Relaxed crystal structures

ScSeBr (Pmmn), relaxed in r2SCAN+rVV10:
{"group": "Pmmn", "origin": 2, "cell": {"a": 3.82, "b": 5.36, "c": 7.816}, "sites": [["Sc", "2a", 0.25, 0.25, 0.1339], ["Se", "2b", 0.25, 0.75, 0.1093], ["Br", "2b", 0.25, 0.75, 0.6301]]}

PrSeBr (P21/c), relaxed in r2SCAN+rVV10:
{"group": "P2_1/c", "cell": {"a": 7.116, "b": 7.313, "c": 7.289, "beta": 99.91}, "sites": [["Pr", "4e", 0.1873, 0.0449, 0.2928], ["Se", "4e", 0.0678, 0.7394, 0.5098], ["Br", "4e", 0.4234, 0.1352, 0.6893]]}

GeBrF (Pnma), relaxed in r2SCAN+rVV10:
{"group": "Pnma", "cell": {"a": 9.982, "b": 5.513, "c": 4.911}, "sites": [["Ge", "4c", 0.087, 0.25, 0.2318], ["Br", "4c", 0.2885, 0.25, 0.9321], ["F", "4a", 0, 0, 0]]}

PbBrCl (Pnma), relaxed in r2SCAN+rVV10:
{"group": "Pnma", "cell": {"a": 7.755, "b": 4.572, "c": 9.179}, "sites": [["Pb", "4c", 0.247, 0.25, 0.1045], ["Br", "4c", 0.4719, 0.25, 0.8318], ["Cl", "4c", 0.3585, 0.25, 0.4318]]}

TlIBr (I4/mmm), relaxed in r2SCAN+rVV10:
{"group": "I4/mmm", "cell": {"a": 4.482, "c": 22.826}, "sites": [["Tl", "4e", 0, 0, 0.1593], ["I", "4e", 0, 0, 0.4392], ["Br", "4e", 0, 0, 0.3014]]}

TlIBr (Pnna), relaxed in r2SCAN+rVV10:
{"group": "Pnna", "cell": {"a": 8.251, "b": 10.607, "c": 10.75}, "sites": [["Tl", "4d", 0.6547, 0.25, 0.25], ["Tl", "4c", 0.25, 0, 0.1651], ["Br", "8e", 0.356, 0.1877, 0.0305], ["I", "8e", 0.9928, 0.0568, 0.324]]}

SrHBr (P4/nmm), relaxed in r2SCAN+rVV10:
{"group": "P4/nmm", "origin": 2, "cell": {"a": 4.207, "c": 7.232}, "sites": [["Sr", "2c", 0.25, 0.25, 0.1878], ["H", "2a", 0.75, 0.25, 0], ["Br", "2c", 0.25, 0.25, 0.6518]]}
